Relaxed structures: P63/mmc Hf(0001) on Fm-3m Co2MnSn(111)

7 cells of Hf(0001) on 4 of Co2MnSn(111), with [41-50] along [10-1]; the film is strained by −0.3% and −0.3% in the plane and +0.1% along its normal. The learned potential PET-MAD placed the film on the substrate, for up to three pairs of terminations. DFT then relaxed up to 6 Å on each side of the interface, with the rest of the substrate held and the rest of the film rigid, and the same atoms of each slab alone.

The interface (Co32Hf35Mn16Sn16), relaxed in r2SCAN+rVV10:
99
Lattice="8.394 0 0 -4.197 7.2694 0 0 0 38.4" pbc="T T F"
Sn 2.099 1.212 6.922
Sn 6.295 1.212 6.922
Sn 0 4.846 6.922
Sn 4.197 4.846 6.922
Co 0 2.423 7.779
Co 4.197 2.423 7.779
Co -2.099 6.058 7.779
Co 2.098 6.058 7.779
Mn 0 0 8.636
Mn 4.197 0 8.636
Mn -2.099 3.635 8.636
Mn 2.099 3.635 8.636
Co 2.099 1.212 9.492
Co 6.295 1.212 9.492
Co 0 4.846 9.492
Co 4.197 4.846 9.492
Sn 0 2.423 10.349
Sn 4.197 2.423 10.349
Sn -2.099 6.058 10.349
Sn 2.098 6.058 10.349
Co 0 0 11.206
Co 4.197 0 11.206
Co -2.099 3.635 11.206
Co 2.099 3.635 11.206
Mn 2.099 1.212 12.062
Mn 6.295 1.212 12.062
Mn 0 4.846 12.062
Mn 4.197 4.846 12.062
Co 0 2.423 12.919
Co 4.197 2.423 12.919
Co -2.099 6.058 12.919
Co 2.098 6.058 12.919
Sn 0 0 13.776
Sn 4.197 0 13.776
Sn -2.099 3.635 13.776
Sn 2.099 3.635 13.776
Co 4.192 4.849 14.62
Co 2.091 1.216 14.659
Co 6.293 1.215 14.66
Co -0.004 4.846 14.659
Mn -0.007 2.427 15.456
Mn 4.191 2.418 15.5
Mn -2.098 6.067 15.5
Mn 2.083 6.067 15.5
Co 2.099 3.643 16.349
Co 4.19 0.005 16.372
Co 6.281 3.644 16.351
Co 4.188 7.265 16.351
Sn 4.189 4.851 17.148
Sn 2.049 1.241 17.214
Sn 6.329 1.238 17.216
Sn -0.01 4.804 17.216
Co 4.191 2.405 18.18
Co -2.091 6.08 18.182
Co 2.067 6.07 18.186
Mn 4.186 0.005 18.839
Mn 2.207 3.692 18.887
Mn 6.168 3.724 18.896
Mn 4.173 7.138 18.894
Co -0.015 2.429 19.015
Co 4.17 4.849 19.715
Co 2.006 1.203 19.77
Co 6.31 1.296 19.771
Co 0.041 4.793 19.772
Hf 4.059 1.991 20.887
Hf -1.661 6.178 20.895
Hf 1.766 6.398 20.894
Hf 0.109 0.709 21.5
Hf -1.564 3.184 21.499
Hf 1.418 3.394 21.497
Hf 4.184 4.852 21.973
Hf 2.357 0.378 23.832
Hf 5.381 1.426 23.838
Hf 0.579 5.54 23.84
Hf -0.017 2.436 24.077
Hf 2.935 3.383 24.091
Hf -2.305 4.553 24.079
Hf 3.502 6.684 24.085
Hf 0.584 0.711 26.469
Hf 3.582 1.749 26.469
Hf 6.58 2.788 26.469
Hf 1.184 3.826 26.469
Hf 4.181 4.865 26.469
Hf -1.215 5.903 26.469
Hf 1.783 6.942 26.469
Hf 2.385 0.362 29.032
Hf 5.383 1.4 29.032
Hf -0.014 2.439 29.032
Hf 2.984 3.477 29.032
Hf -2.412 4.516 29.032
Hf 0.586 5.554 29.032
Hf 3.584 6.593 29.032
Hf 0.587 0.707 31.459
Hf 3.585 1.746 31.459
Hf 6.583 2.784 31.459
Hf 1.187 3.823 31.459
Hf 4.185 4.861 31.459
Hf -1.211 5.9 31.459
Hf 1.786 6.938 31.459

The strained slab of P63/mmc Hf(0001) alone (Hf35), relaxed in r2SCAN+rVV10:
35
Lattice="8.394 0 0 -4.197 7.2694 0 0 0 23.04" pbc="T T F"
Hf 0.628 0.686 6.576
Hf 3.626 1.725 6.576
Hf 6.624 2.763 6.576
Hf 1.228 3.802 6.576
Hf 4.226 4.84 6.576
Hf -1.17 5.879 6.576
Hf 1.827 6.918 6.576
Hf 2.4 0.336 8.947
Hf 5.398 1.375 8.947
Hf 0.002 2.413 8.946
Hf 2.999 3.451 8.946
Hf -2.397 4.49 8.946
Hf 0.601 5.529 8.946
Hf 3.599 6.567 8.947
Hf 0.596 0.704 11.519
Hf 3.594 1.743 11.519
Hf 6.592 2.781 11.519
Hf 1.196 3.82 11.519
Hf 4.194 4.858 11.519
Hf -1.202 5.897 11.519
Hf 1.796 6.935 11.519
Hf 2.397 0.355 14.082
Hf 5.395 1.394 14.082
Hf -0.001 2.432 14.082
Hf 2.997 3.471 14.082
Hf -2.399 4.509 14.082
Hf 0.599 5.548 14.082
Hf 3.596 6.586 14.082
Hf 0.6 0.701 16.509
Hf 3.598 1.739 16.509
Hf 6.595 2.778 16.509
Hf 1.199 3.816 16.509
Hf 4.197 4.855 16.509
Hf -1.199 5.893 16.509
Hf 1.799 6.932 16.509
